Relaxed structures from a DFT study of the etch step (*Si)(*SiH)SiF2 + H2O(g) → (*Si)SiF2(OH) + *SiH2 (H2O breaking the Si-Si chain bond; once the site has reacted with 1 HF) on Si(110), with one H on each top Si atom

They can include metastable forms and reference structures, such as a clean host or a free molecule. Learned potentials proposed many of the starting structures, and made any amorphous part.

A slab (FH23Si60), relaxed in r2SCAN+rVV10 with the first 24 atoms held:
84
Lattice="11.531 0 0 0 10.8715 0 0 0 22.5" pbc="T T F"
H 0 0.874 6
H 3.844 0.874 6
H 7.687 0.874 6
H 1.922 3.203 6
H 5.766 3.203 6
H 9.609 3.203 6
H 0 6.309 6
H 3.844 6.309 6
H 7.687 6.309 6
H 1.922 8.639 6
H 5.766 8.639 6
H 9.609 8.639 6
Si 0 0 7.214
Si 3.844 0 7.214
Si 7.687 0 7.214
Si 1.922 4.077 7.214
Si 5.766 4.077 7.214
Si 9.609 4.077 7.214
Si 0 5.436 7.214
Si 3.844 5.436 7.214
Si 7.687 5.436 7.214
Si 1.922 9.513 7.214
Si 5.766 9.513 7.214
Si 9.609 9.513 7.214
Si 0 1.359 9.129
Si 3.843 1.358 9.129
Si 7.688 1.358 9.129
Si 1.922 2.718 9.128
Si 5.765 2.716 9.126
Si 9.609 2.717 9.128
Si 0 6.795 9.128
Si 3.843 6.796 9.127
Si 7.688 6.796 9.127
Si 1.921 8.154 9.128
Si 5.765 8.154 9.129
Si 9.61 8.154 9.128
Si 0 0 11.049
Si 3.843 0 11.049
Si 7.688 0 11.049
Si 1.921 4.076 11.048
Si 5.765 4.082 11.04
Si 9.61 4.076 11.048
Si 0 5.436 11.048
Si 3.842 5.436 11.045
Si 7.688 5.436 11.045
Si 1.922 9.512 11.048
Si 5.765 9.513 11.048
Si 9.609 9.512 11.048
Si 0 1.359 12.969
Si 3.842 1.358 12.97
Si 7.689 1.358 12.969
Si 1.922 2.719 12.968
Si 5.765 2.716 12.955
Si 9.609 2.719 12.968
Si 0 6.793 12.968
Si 3.846 6.796 12.964
Si 7.684 6.795 12.964
Si 1.921 8.153 12.968
Si 5.765 8.158 12.971
Si 9.609 8.153 12.968
Si 1.92 4.083 14.881
Si 5.765 4.095 14.857
Si 9.611 4.083 14.881
Si 0 5.427 14.88
Si 3.838 5.432 14.88
Si 7.693 5.432 14.881
Si 1.923 9.52 14.878
Si 5.765 9.525 14.883
Si 9.607 9.52 14.878
Si 0 10.861 14.878
Si 3.842 10.866 14.884
Si 7.688 10.866 14.883
H 0 0.862 16.092
H 3.836 0.87 16.094
H 7.693 0.87 16.093
H 1.92 3.21 16.094
H 9.611 3.21 16.094
H 0 6.303 16.092
H 3.846 6.309 16.091
H 7.685 6.308 16.092
H 1.92 8.645 16.09
H 5.766 8.647 16.093
H 9.609 8.645 16.09
F 5.765 3.136 16.163

A slab (F2H24Si60), relaxed in r2SCAN+rVV10 with the first 24 atoms held:
86
Lattice="11.531 0 0 0 10.8715 0 0 0 22.5" pbc="T T F"
H 0 0.874 6
H 3.844 0.874 6
H 7.687 0.874 6
H 1.922 3.203 6
H 5.766 3.203 6
H 9.609 3.203 6
H 0 6.309 6
H 3.844 6.309 6
H 7.687 6.309 6
H 1.922 8.639 6
H 5.766 8.639 6
H 9.609 8.639 6
Si 0 0 7.214
Si 3.844 0 7.214
Si 7.687 0 7.214
Si 1.922 4.077 7.214
Si 5.766 4.077 7.214
Si 9.609 4.077 7.214
Si 0 5.436 7.214
Si 3.844 5.436 7.214
Si 7.687 5.436 7.214
Si 1.922 9.513 7.214
Si 5.766 9.513 7.214
Si 9.609 9.513 7.214
Si 0.015 1.375 9.115
Si 3.847 1.362 9.135
Si 7.679 1.365 9.126
Si 1.933 2.726 9.127
Si 9.608 2.709 9.121
Si 3.845 6.784 9.139
Si 7.679 6.791 9.123
Si 11.528 6.789 9.124
Si 1.92 8.143 9.121
Si 5.76 8.153 9.128
Si 9.607 8.152 9.124
Si 5.766 2.731 9.158
Si 0.023 0.031 11.032
Si 7.674 0.014 11.046
Si 9.603 4.06 11.04
Si 7.692 5.43 11.04
Si 11.524 5.411 11.028
Si 1.918 9.498 11.034
Si 5.75 9.526 11.037
Si 9.629 9.578 10.993
Si 1.924 4.06 11.064
Si 5.763 4.06 11.125
Si 3.846 5.416 11.062
Si 3.822 10.869 11.052
Si 7.778 6.934 12.838
Si 11.521 6.793 12.915
Si 1.931 8.099 12.925
Si 5.782 8.158 12.94
Si 9.682 8.252 12.896
Si 3.799 1.291 13.018
Si 7.67 1.34 12.993
Si 11.521 1.36 12.978
Si 1.912 2.718 13.004
Si 9.586 2.711 12.969
Si 3.879 6.764 12.981
Si 5.718 2.653 13.052
H 6.524 4.954 14.337
Si 7.81 5.626 14.731
Si 11.477 5.468 14.842
Si 1.873 9.414 14.842
Si 1.849 4.128 14.895
Si 9.574 4.112 14.853
Si 3.787 5.456 14.944
Si 5.766 9.469 14.877
Si 9.613 9.523 14.868
Si 3.792 10.723 14.903
Si 0.012 10.843 14.875
Si 7.673 10.835 14.895
Si 5.335 3.694 15.157
F 4.383 2.643 15.933
H 7.549 6.361 15.997
H 11.463 6.351 16.048
H 1.823 8.531 16.047
H 9.624 8.584 16.031
H 0.064 0.833 16.095
H 7.667 0.842 16.103
H 1.781 3.283 16.121
H 9.51 3.306 16.106
H 3.777 6.355 16.137
H 5.799 8.563 16.065
H 3.706 0.549 16.207
F 6.512 3.686 16.262

A slab (F2H24Si60), relaxed in r2SCAN+rVV10 with the first 24 atoms held:
86
Lattice="11.531 0 0 0 10.8715 0 0 0 22.5" pbc="T T F"
H 0 0.874 6
H 3.844 0.874 6
H 7.687 0.874 6
H 1.922 3.203 6
H 5.766 3.203 6
H 9.609 3.203 6
H 0 6.309 6
H 3.844 6.309 6
H 7.687 6.309 6
H 1.922 8.639 6
H 5.766 8.639 6
H 9.609 8.639 6
Si 0 0 7.214
Si 3.844 0 7.214
Si 7.687 0 7.214
Si 1.922 4.077 7.214
Si 5.766 4.077 7.214
Si 9.609 4.077 7.214
Si 0 5.436 7.214
Si 3.844 5.436 7.214
Si 7.687 5.436 7.214
Si 1.922 9.513 7.214
Si 5.766 9.513 7.214
Si 9.609 9.513 7.214
Si 3.852 1.365 9.125
Si 7.684 1.362 9.135
Si 11.515 1.375 9.115
Si 1.923 2.709 9.121
Si 9.598 2.726 9.127
Si 0.003 6.79 9.124
Si 3.851 6.791 9.123
Si 7.685 6.784 9.138
Si 9.61 8.143 9.121
Si 1.924 8.152 9.124
Si 5.771 8.153 9.128
Si 5.764 2.731 9.157
Si 3.856 0.014 11.045
Si 11.507 0.031 11.032
Si 1.927 4.06 11.039
Si 0.005 5.411 11.028
Si 3.837 5.43 11.04
Si 5.78 9.526 11.036
Si 9.612 9.499 11.034
Si 1.901 9.578 10.993
Si 5.767 4.061 11.124
Si 9.606 4.06 11.063
Si 7.683 5.416 11.062
Si 7.708 10.869 11.052
Si 3.752 6.933 12.837
Si 0.008 6.793 12.914
Si 9.599 8.099 12.925
Si 5.748 8.158 12.939
Si 1.848 8.252 12.895
Si 3.86 1.339 12.992
Si 7.731 1.292 13.018
Si 0.008 1.36 12.977
Si 1.944 2.71 12.968
Si 9.618 2.718 13.003
Si 7.65 6.764 12.98
Si 5.81 2.654 13.051
H 5.007 4.959 14.343
Si 3.718 5.628 14.731
Si 0.054 5.468 14.842
Si 9.657 9.414 14.841
Si 1.956 4.112 14.852
Si 9.681 4.128 14.894
Si 7.744 5.456 14.943
Si 1.916 9.523 14.867
Si 5.764 9.469 14.876
Si 7.738 10.724 14.902
Si 3.856 10.834 14.894
Si 11.518 10.842 14.874
Si 6.195 3.696 15.156
F 7.146 2.642 15.93
H 0.068 6.351 16.047
H 3.973 6.365 15.997
H 9.705 8.532 16.047
H 1.905 8.584 16.03
H 3.862 0.842 16.103
H 11.465 0.832 16.094
H 2.02 3.306 16.105
H 9.75 3.282 16.12
H 7.755 6.356 16.136
H 5.732 8.563 16.065
H 7.823 0.549 16.207
F 5.018 3.691 16.262

A slab (F2H24Si60), relaxed in r2SCAN+rVV10 with the first 24 atoms held:
86
Lattice="11.531 0 0 0 10.8715 0 0 0 22.5" pbc="T T F"
H 0 0.874 6
H 3.844 0.874 6
H 7.687 0.874 6
H 1.922 3.203 6
H 5.766 3.203 6
H 9.609 3.203 6
H 0 6.309 6
H 3.844 6.309 6
H 7.687 6.309 6
H 1.922 8.639 6
H 5.766 8.639 6
H 9.609 8.639 6
Si 0 0 7.214
Si 3.844 0 7.214
Si 7.687 0 7.214
Si 1.922 4.077 7.214
Si 5.766 4.077 7.214
Si 9.609 4.077 7.214
Si 0 5.436 7.214
Si 3.844 5.436 7.214
Si 7.687 5.436 7.214
Si 1.922 9.513 7.214
Si 5.766 9.513 7.214
Si 9.609 9.513 7.214
Si 0.011 1.37 9.119
Si 3.844 1.359 9.133
Si 7.683 1.363 9.125
Si 1.929 2.723 9.126
Si 5.766 2.723 9.143
Si 9.608 2.711 9.125
Si 3.845 6.793 9.133
Si 7.682 6.79 9.133
Si 11.526 6.789 9.124
Si 1.916 8.147 9.122
Si 5.764 8.154 9.126
Si 9.608 8.153 9.127
Si 0.014 0.034 11.043
Si 7.683 0.008 11.043
Si 9.601 4.061 11.047
Si 11.521 5.415 11.031
Si 1.913 9.5 11.039
Si 5.759 9.522 11.035
Si 9.628 9.56 11.012
Si 3.826 10.859 11.045
Si 1.926 4.071 11.052
Si 5.759 4.068 11.086
Si 3.846 5.427 11.053
Si 7.692 5.425 11.054
Si 11.514 6.79 12.924
Si 7.743 6.869 12.9
Si 1.924 8.097 12.927
Si 5.789 8.155 12.939
Si 9.651 8.225 12.919
Si 3.801 1.289 13.001
Si 7.679 1.337 12.985
Si 11.521 1.401 12.967
Si 5.731 2.647 12.982
Si 1.926 2.73 12.985
Si 9.57 2.741 12.994
Si 3.884 6.774 12.975
Si 0.032 0.013 14.848
Si 11.5 5.45 14.841
Si 1.873 9.431 14.83
Si 1.887 4.131 14.877
Si 9.559 4.135 14.896
Si 3.842 5.452 14.929
Si 5.78 9.467 14.872
Si 9.642 9.565 14.859
Si 3.805 10.721 14.89
Si 7.681 10.844 14.894
Si 8.012 5.898 14.997
Si 5.315 3.618 15.087
H 6.666 5.749 15.602
F 4.364 2.629 15.921
H 8.676 6.917 15.854
F 6.613 3.505 16.023
H 11.506 6.338 16.043
H 1.815 8.564 16.047
H 7.665 0.85 16.102
H 0.081 0.857 16.081
H 1.819 3.281 16.1
H 9.562 3.299 16.131
H 3.848 6.32 16.144
H 5.808 8.561 16.061
H 9.72 8.725 16.086
H 3.716 0.538 16.199

A slab (F2H24Si60), relaxed in r2SCAN+rVV10 with the first 24 atoms held:
86
Lattice="11.531 0 0 0 10.8715 0 0 0 27.5" pbc="T T F"
H 0 0.874 6
H 3.844 0.874 6
H 7.687 0.874 6
H 1.922 3.203 6
H 5.766 3.203 6
H 9.609 3.203 6
H 0 6.309 6
H 3.844 6.309 6
H 7.687 6.309 6
H 1.922 8.639 6
H 5.766 8.639 6
H 9.609 8.639 6
Si 0 0 7.214
Si 3.844 0 7.214
Si 7.687 0 7.214
Si 1.922 4.077 7.214
Si 5.766 4.077 7.214
Si 9.609 4.077 7.214
Si 0 5.436 7.214
Si 3.844 5.436 7.214
Si 7.687 5.436 7.214
Si 1.922 9.513 7.214
Si 5.766 9.513 7.214
Si 9.609 9.513 7.214
Si 3.852 1.365 9.125
Si 7.684 1.362 9.135
Si 11.515 1.375 9.115
Si 1.923 2.709 9.121
Si 9.598 2.726 9.127
Si 0.003 6.79 9.124
Si 3.851 6.791 9.123
Si 7.685 6.784 9.138
Si 9.61 8.143 9.121
Si 1.924 8.152 9.124
Si 5.771 8.154 9.128
Si 5.765 2.731 9.157
Si 3.857 0.013 11.045
Si 11.508 0.031 11.032
Si 1.928 4.06 11.039
Si 0.006 5.411 11.028
Si 3.838 5.43 11.04
Si 5.781 9.525 11.037
Si 9.612 9.499 11.034
Si 1.901 9.578 10.993
Si 5.767 4.061 11.124
Si 9.607 4.06 11.064
Si 7.684 5.416 11.062
Si 7.708 10.87 11.053
Si 3.752 6.933 12.837
Si 0.009 6.793 12.915
Si 9.6 8.099 12.925
Si 5.749 8.158 12.94
Si 1.849 8.252 12.895
Si 3.86 1.339 12.992
Si 7.731 1.293 13.019
Si 0.009 1.36 12.977
Si 1.945 2.709 12.968
Si 9.618 2.718 13.003
Si 7.651 6.764 12.981
Si 5.809 2.655 13.052
H 5.015 4.971 14.352
Si 3.718 5.63 14.732
Si 0.057 5.467 14.842
Si 9.657 9.415 14.841
Si 1.959 4.11 14.852
Si 9.684 4.128 14.895
Si 7.747 5.456 14.944
Si 1.917 9.523 14.867
Si 5.765 9.469 14.877
Si 7.739 10.724 14.902
Si 3.857 10.834 14.895
Si 11.518 10.843 14.874
Si 6.196 3.696 15.157
F 7.147 2.641 15.929
H 0.071 6.35 16.048
H 3.963 6.37 15.998
H 9.705 8.533 16.047
H 1.905 8.585 16.03
H 3.862 0.842 16.103
H 11.466 0.832 16.094
H 2.023 3.305 16.105
H 9.752 3.281 16.12
H 7.757 6.355 16.137
H 5.733 8.564 16.065
H 7.825 0.548 16.208
F 5.02 3.692 16.264

A slab (F2H26OSi60), relaxed in r2SCAN+rVV10 with the first 24 atoms held:
89
Lattice="11.531 0 0 0 10.8715 0 0 0 27.5" pbc="T T F"
H 0 0.874 6
H 3.844 0.874 6
H 7.687 0.874 6
H 1.922 3.203 6
H 5.766 3.203 6
H 9.609 3.203 6
H 0 6.309 6
H 3.844 6.309 6
H 7.687 6.309 6
H 1.922 8.639 6
H 5.766 8.639 6
H 9.609 8.639 6
Si 0 0 7.214
Si 3.844 0 7.214
Si 7.687 0 7.214
Si 1.922 4.077 7.214
Si 5.766 4.077 7.214
Si 9.609 4.077 7.214
Si 0 5.436 7.214
Si 3.844 5.436 7.214
Si 7.687 5.436 7.214
Si 1.922 9.513 7.214
Si 5.766 9.513 7.214
Si 9.609 9.513 7.214
Si 3.853 1.363 9.126
Si 7.685 1.361 9.136
Si 11.516 1.374 9.116
Si 1.923 2.708 9.12
Si 9.599 2.725 9.128
Si 0.003 6.79 9.125
Si 3.851 6.792 9.123
Si 7.686 6.785 9.136
Si 9.61 8.145 9.121
Si 1.924 8.154 9.125
Si 5.772 8.154 9.128
Si 5.765 2.729 9.156
Si 3.86 0.013 11.047
Si 11.507 0.032 11.034
Si 1.928 4.059 11.037
Si 0.007 5.41 11.028
Si 3.838 5.429 11.039
Si 5.783 9.524 11.04
Si 9.612 9.499 11.037
Si 1.902 9.579 10.995
Si 7.708 0.001 11.059
Si 5.768 4.062 11.12
Si 9.607 4.059 11.064
Si 7.685 5.415 11.055
Si 3.756 6.93 12.838
Si 0.012 6.789 12.916
Si 5.756 8.149 12.939
Si 9.599 8.09 12.921
Si 1.852 8.249 12.896
Si 3.863 1.342 12.992
Si 7.729 1.3 13.025
Si 0.005 1.364 12.979
Si 1.945 2.708 12.965
Si 9.617 2.728 13.011
Si 7.656 6.748 12.98
Si 5.807 2.669 13.055
H 5.032 5.011 14.41
Si 3.707 5.642 14.744
Si 0.064 5.468 14.847
Si 9.662 9.406 14.837
Si 1.963 4.105 14.85
Si 9.687 4.134 14.91
Si 1.919 9.524 14.865
Si 5.768 9.463 14.874
Si 7.744 10.716 14.899
Si 3.862 10.833 14.89
Si 11.518 10.84 14.871
Si 7.758 5.471 14.966
Si 6.199 3.719 15.161
F 7.128 2.599 15.889
H 3.909 6.398 16.009
H 9.71 8.53 16.047
H 1.908 8.59 16.032
H 3.87 0.837 16.101
H 11.462 0.826 16.095
H 2.025 3.298 16.102
H 9.761 3.27 16.123
H 0.088 6.352 16.051
H 7.758 6.43 16.104
H 5.731 8.564 16.068
H 7.839 0.519 16.217
F 5.051 3.707 16.303
H 7.579 3.443 17.821
O 7.612 4.367 18.09
H 6.729 4.547 18.424

A slab (F2H26OSi60), relaxed in r2SCAN+rVV10 with the first 24 atoms held:
89
Lattice="11.531 0 0 0 10.8715 0 0 0 27.5" pbc="T T F"
H 0 0.874 6
H 3.844 0.874 6
H 7.687 0.874 6
H 1.922 3.203 6
H 5.766 3.203 6
H 9.609 3.203 6
H 0 6.309 6
H 3.844 6.309 6
H 7.687 6.309 6
H 1.922 8.639 6
H 5.766 8.639 6
H 9.609 8.639 6
Si 0 0 7.214
Si 3.844 0 7.214
Si 7.687 0 7.214
Si 1.922 4.077 7.214
Si 5.766 4.077 7.214
Si 9.609 4.077 7.214
Si 0 5.436 7.214
Si 3.844 5.436 7.214
Si 7.687 5.436 7.214
Si 1.922 9.513 7.214
Si 5.766 9.513 7.214
Si 9.609 9.513 7.214
Si 3.852 1.364 9.126
Si 7.685 1.362 9.135
Si 11.516 1.374 9.116
Si 1.923 2.709 9.121
Si 9.599 2.725 9.127
Si 0.003 6.79 9.124
Si 3.852 6.791 9.123
Si 7.686 6.784 9.138
Si 9.611 8.144 9.121
Si 1.924 8.153 9.124
Si 5.772 8.154 9.128
Si 5.765 2.73 9.157
Si 3.858 0.014 11.047
Si 11.507 0.03 11.033
Si 1.928 4.06 11.039
Si 0.006 5.41 11.028
Si 3.839 5.429 11.039
Si 5.781 9.525 11.038
Si 9.612 9.498 11.036
Si 1.902 9.578 10.994
Si 5.769 4.061 11.123
Si 9.607 4.059 11.064
Si 7.685 5.416 11.061
Si 7.708 10.87 11.054
Si 3.756 6.932 12.835
Si 0.009 6.793 12.914
Si 9.598 8.097 12.926
Si 1.851 8.25 12.894
Si 5.752 8.156 12.941
Si 3.863 1.34 12.995
Si 7.73 1.293 13.021
Si 0.009 1.359 12.978
Si 1.945 2.708 12.967
Si 9.618 2.719 13.006
Si 7.652 6.758 12.983
Si 5.811 2.659 13.053
H 5.014 4.982 14.387
Si 3.708 5.641 14.737
Si 1.956 4.113 14.847
Si 0.053 5.468 14.841
Si 9.657 9.413 14.843
Si 9.679 4.13 14.897
Si 1.919 9.521 14.865
Si 5.766 9.462 14.881
Si 7.737 10.722 14.903
Si 3.86 10.83 14.893
Si 11.519 10.84 14.875
Si 7.747 5.468 14.958
Si 6.2 3.704 15.158
F 7.145 2.646 15.935
H 0.071 6.35 16.047
H 3.933 6.382 16.005
H 9.706 8.533 16.049
H 1.91 8.583 16.03
H 3.863 0.836 16.104
H 11.469 0.829 16.096
H 2.021 3.31 16.103
H 9.754 3.282 16.121
H 7.77 6.382 16.134
H 5.734 8.555 16.069
H 7.824 0.549 16.207
F 5.008 3.656 16.265
H 5.351 4.841 17.887
O 5.895 5.592 18.144
H 5.778 5.667 19.094

A slab (F2H26OSi60), relaxed in r2SCAN+rVV10 with the first 24 atoms held:
89
Lattice="11.531 0 0 0 10.8715 0 0 0 27.5" pbc="T T F"
H 0 0.874 6
H 3.844 0.874 6
H 7.687 0.874 6
H 1.922 3.203 6
H 5.766 3.203 6
H 9.609 3.203 6
H 0 6.309 6
H 3.844 6.309 6
H 7.687 6.309 6
H 1.922 8.639 6
H 5.766 8.639 6
H 9.609 8.639 6
Si 0 0 7.214
Si 3.844 0 7.214
Si 7.687 0 7.214
Si 1.922 4.077 7.214
Si 5.766 4.077 7.214
Si 9.609 4.077 7.214
Si 0 5.436 7.214
Si 3.844 5.436 7.214
Si 7.687 5.436 7.214
Si 1.922 9.513 7.214
Si 5.766 9.513 7.214
Si 9.609 9.513 7.214
Si 3.852 1.363 9.126
Si 7.685 1.361 9.136
Si 11.515 1.374 9.116
Si 1.923 2.708 9.121
Si 9.599 2.725 9.127
Si 0.002 6.79 9.125
Si 3.851 6.792 9.123
Si 7.686 6.785 9.136
Si 9.61 8.145 9.122
Si 1.923 8.154 9.124
Si 5.771 8.154 9.128
Si 5.764 2.729 9.156
Si 3.858 0.012 11.046
Si 11.506 0.032 11.034
Si 1.928 4.059 11.038
Si 0.006 5.409 11.028
Si 3.838 5.429 11.038
Si 5.782 9.524 11.04
Si 9.611 9.499 11.037
Si 1.901 9.578 10.995
Si 7.707 0.002 11.059
Si 5.767 4.062 11.119
Si 9.606 4.06 11.063
Si 7.684 5.415 11.055
Si 3.755 6.931 12.836
Si 0.01 6.788 12.917
Si 9.598 8.09 12.922
Si 1.85 8.248 12.895
Si 5.755 8.15 12.94
Si 3.861 1.341 12.991
Si 7.727 1.301 13.025
Si 0.004 1.364 12.979
Si 1.944 2.707 12.966
Si 9.616 2.728 13.011
Si 7.654 6.748 12.98
Si 5.804 2.668 13.054
H 5.036 5.021 14.407
Si 3.708 5.645 14.742
Si 0.062 5.466 14.849
Si 9.66 9.406 14.837
Si 1.964 4.106 14.851
Si 9.684 4.132 14.91
Si 1.917 9.523 14.864
Si 5.766 9.465 14.875
Si 7.743 10.717 14.9
Si 3.859 10.833 14.889
Si 11.517 10.839 14.871
Si 7.754 5.469 14.965
Si 6.191 3.721 15.158
F 7.118 2.6 15.893
H 3.911 6.4 16.007
H 9.707 8.53 16.047
H 1.906 8.589 16.031
H 3.863 0.838 16.1
H 11.463 0.824 16.096
H 2.033 3.301 16.105
H 9.758 3.267 16.122
H 0.088 6.353 16.052
H 7.753 6.425 16.105
H 5.73 8.566 16.069
H 7.841 0.522 16.216
F 5.04 3.702 16.294
H 7.603 3.424 17.728
O 7.708 4.319 18.066
H 6.938 4.458 18.625

A slab (F2H26OSi60), relaxed in r2SCAN+rVV10 with the first 24 atoms held:
89
Lattice="11.531 0 0 0 10.8715 0 0 0 27.5" pbc="T T F"
H 0 0.874 6
H 3.844 0.874 6
H 7.687 0.874 6
H 1.922 3.203 6
H 5.766 3.203 6
H 9.609 3.203 6
H 0 6.309 6
H 3.844 6.309 6
H 7.687 6.309 6
H 1.922 8.639 6
H 5.766 8.639 6
H 9.609 8.639 6
Si 0 0 7.214
Si 3.844 0 7.214
Si 7.687 0 7.214
Si 1.922 4.077 7.214
Si 5.766 4.077 7.214
Si 9.609 4.077 7.214
Si 0 5.436 7.214
Si 3.844 5.436 7.214
Si 7.687 5.436 7.214
Si 1.922 9.513 7.214
Si 5.766 9.513 7.214
Si 9.609 9.513 7.214
Si 3.858 1.368 9.128
Si 7.676 1.366 9.131
Si 11.521 1.389 9.101
Si 1.931 2.712 9.115
Si 9.591 2.721 9.121
Si -0.001 6.789 9.118
Si 3.859 6.784 9.124
Si 7.677 6.774 9.146
Si 1.927 8.145 9.114
Si 9.604 8.141 9.119
Si 5.771 8.154 9.129
Si 5.766 2.743 9.198
Si 3.856 0.014 11.044
Si 7.698 0.009 11.048
Si 11.518 0.053 11.011
Si 1.936 4.057 11.033
Si 3.849 5.423 11.044
Si 11.526 5.381 10.997
Si 5.778 9.53 11.035
Si 9.624 9.538 11.004
Si 1.901 9.583 10.967
Si 9.593 4.046 11.057
Si 7.681 5.414 11.084
Si 5.767 4.048 11.225
Si 3.768 6.933 12.823
Si 1.834 8.198 12.815
Si 7.698 6.841 12.941
Si 11.53 6.773 12.853
Si 9.641 8.149 12.878
Si 5.755 8.176 12.944
Si 3.828 1.289 13.026
Si 7.721 1.275 13.035
Si 0.005 1.379 12.957
Si 1.946 2.707 12.959
Si 9.598 2.719 13.007
Si 5.785 2.607 13.207
H 5.025 4.889 14.38
Si 3.76 5.595 14.684
Si 1.964 4.123 14.825
Si 0.073 5.478 14.787
Si 1.835 9.407 14.784
Si 9.688 9.436 14.816
Si 0.005 10.853 14.833
Si 9.702 4.147 14.879
Si 5.739 9.462 14.904
Si 3.737 10.714 14.891
Si 7.746 10.696 14.904
Si 8.029 5.788 15.003
Si 5.921 2.877 15.615
H 6.719 5.358 15.55
H 3.966 6.345 15.96
H 0.069 6.365 15.99
H 8.5 6.823 15.962
H 1.78 8.479 15.954
H 9.815 8.58 16.03
H 3.462 0.633 16.119
H 0.016 0.814 16.073
F 5.604 1.41 16.14
F 7.432 3.037 16.091
H 2 3.324 16.084
H 9.848 3.352 16.127
H 5.742 8.513 16.061
H 7.913 0.611 16.152
O 4.977 3.728 16.628
H 5.143 4.665 16.751

A slab (F2H26OSi60), relaxed in r2SCAN+rVV10 with the first 24 atoms held:
89
Lattice="11.531 0 0 0 10.8715 0 0 0 27.5" pbc="T T F"
H 0 0.874 6
H 3.844 0.874 6
H 7.687 0.874 6
H 1.922 3.203 6
H 5.766 3.203 6
H 9.609 3.203 6
H 0 6.309 6
H 3.844 6.309 6
H 7.687 6.309 6
H 1.922 8.639 6
H 5.766 8.639 6
H 9.609 8.639 6
Si 0 0 7.214
Si 3.844 0 7.214
Si 7.687 0 7.214
Si 1.922 4.077 7.214
Si 5.766 4.077 7.214
Si 9.609 4.077 7.214
Si 0 5.436 7.214
Si 3.844 5.436 7.214
Si 7.687 5.436 7.214
Si 1.922 9.513 7.214
Si 5.766 9.513 7.214
Si 9.609 9.513 7.214
Si 0.01 1.39 9.101
Si 3.854 1.366 9.13
Si 7.672 1.371 9.123
Si 1.941 2.721 9.121
Si 9.599 2.713 9.114
Si 0.002 6.789 9.118
Si 3.854 6.772 9.149
Si 7.669 6.783 9.124
Si 1.928 8.142 9.121
Si 9.605 8.143 9.112
Si 5.757 8.153 9.128
Si 5.763 2.745 9.203
Si 3.829 0.011 11.046
Si 7.673 0.005 11.028
Si 0.012 0.056 11.011
Si 9.592 4.063 11.028
Si 0.007 5.38 10.996
Si 7.677 5.426 11.046
Si 1.904 9.537 11.008
Si 5.747 9.528 11.035
Si 9.633 9.581 10.963
Si 1.94 4.047 11.057
Si 3.851 5.415 11.092
Si 5.765 4.044 11.237
Si 7.76 6.931 12.828
Si 9.699 8.184 12.801
Si 0.004 6.763 12.858
Si 1.889 8.147 12.883
Si 5.771 8.176 12.944
Si 3.807 1.281 13.03
Si 7.707 1.291 12.996
Si 11.524 1.392 12.953
Si 1.932 2.73 13.011
Si 9.581 2.719 12.956
Si 3.831 6.836 12.955
Si 5.753 2.594 13.227
H 6.446 4.938 14.354
Si 7.714 5.615 14.705
Si 9.517 4.139 14.819
Si 11.434 5.467 14.795
Si 1.84 9.448 14.815
Si 9.719 9.389 14.768
Si 7.805 10.674 14.817
Si 11.525 10.864 14.825
Si 1.822 4.155 14.887
Si 5.776 9.472 14.903
Si 3.777 10.717 14.904
Si 3.482 5.816 15.035
Si 5.624 2.83 15.645
H 4.769 5.447 15.659
H 2.917 6.871 15.917
H 7.549 6.39 15.963
H 11.438 6.363 15.991
H 9.747 8.48 15.953
H 1.701 8.614 16.041
H 3.595 0.649 16.137
H 8.143 0.595 16.053
H 11.495 0.815 16.072
F 4.124 3.102 16.083
H 1.685 3.341 16.125
H 9.482 3.322 16.069
H 5.796 8.541 16.072
O 5.898 1.432 16.422
F 6.523 3.873 16.453
H 6.821 1.203 16.597

A slab (F2H26OSi60), relaxed in r2SCAN+rVV10 with the first 24 atoms held:
89
Lattice="11.531 0 0 0 10.8715 0 0 0 27.5" pbc="T T F"
H 0 0.874 6
H 3.844 0.874 6
H 7.687 0.874 6
H 1.922 3.203 6
H 5.766 3.203 6
H 9.609 3.203 6
H 0 6.31 6
H 3.844 6.31 6
H 7.687 6.31 6
H 1.922 8.639 6
H 5.766 8.639 6
H 9.609 8.639 6
Si 0 0 7.214
Si 3.844 0 7.214
Si 7.687 0 7.214
Si 1.922 4.077 7.214
Si 5.766 4.077 7.214
Si 9.609 4.077 7.214
Si 0 5.436 7.214
Si 3.844 5.436 7.214
Si 7.687 5.436 7.214
Si 1.922 9.513 7.214
Si 5.766 9.513 7.214
Si 9.609 9.513 7.214
Si 0.008 1.389 9.103
Si 3.854 1.367 9.129
Si 7.674 1.368 9.126
Si 1.939 2.722 9.122
Si 9.599 2.714 9.115
Si 0.001 6.788 9.118
Si 3.854 6.774 9.148
Si 7.672 6.784 9.127
Si 1.926 8.142 9.12
Si 9.606 8.143 9.114
Si 5.759 8.153 9.128
Si 5.765 2.742 9.197
Si 3.832 0.005 11.04
Si 7.68 0 11.031
Si 0.01 0.054 11.015
Si 9.591 4.063 11.03
Si 0.003 5.385 11
Si 1.904 9.538 11.005
Si 5.752 9.526 11.035
Si 9.633 9.571 10.973
Si 1.937 4.052 11.056
Si 3.848 5.42 11.092
Si 7.681 5.432 11.053
Si 5.767 4.054 11.217
Si 9.686 8.186 12.827
Si 0.003 6.773 12.862
Si 7.753 6.914 12.857
Si 1.889 8.152 12.882
Si 5.774 8.177 12.947
Si 3.805 1.277 13.02
Si 7.714 1.276 13.004
Si 11.526 1.395 12.953
Si 1.938 2.731 13.006
Si 9.581 2.716 12.954
Si 3.832 6.843 12.955
Si 5.759 2.585 13.172
H 6.438 4.936 14.455
Si 11.512 0 14.826
Si 9.549 4.138 14.816
Si 11.463 5.466 14.791
Si 7.73 5.6 14.751
Si 9.691 9.414 14.787
Si 1.825 9.453 14.812
Si 1.854 4.154 14.886
Si 5.773 9.472 14.903
Si 3.766 10.714 14.896
Si 7.783 10.714 14.877
Si 3.49 5.835 15.041
Si 5.7 2.844 15.564
H 4.777 5.508 15.693
H 2.886 6.885 15.903
H 7.609 6.401 15.997
H 11.458 6.355 15.993
H 9.751 8.5 15.969
H 1.692 8.623 16.041
H 3.578 0.659 16.124
H 8.052 0.662 16.092
H 11.496 0.829 16.071
F 4.244 3.184 16.102
H 1.736 3.334 16.124
H 9.567 3.315 16.064
H 5.773 8.532 16.066
F 5.857 1.371 16.172
O 6.782 3.677 16.463
H 7.253 3.147 17.113
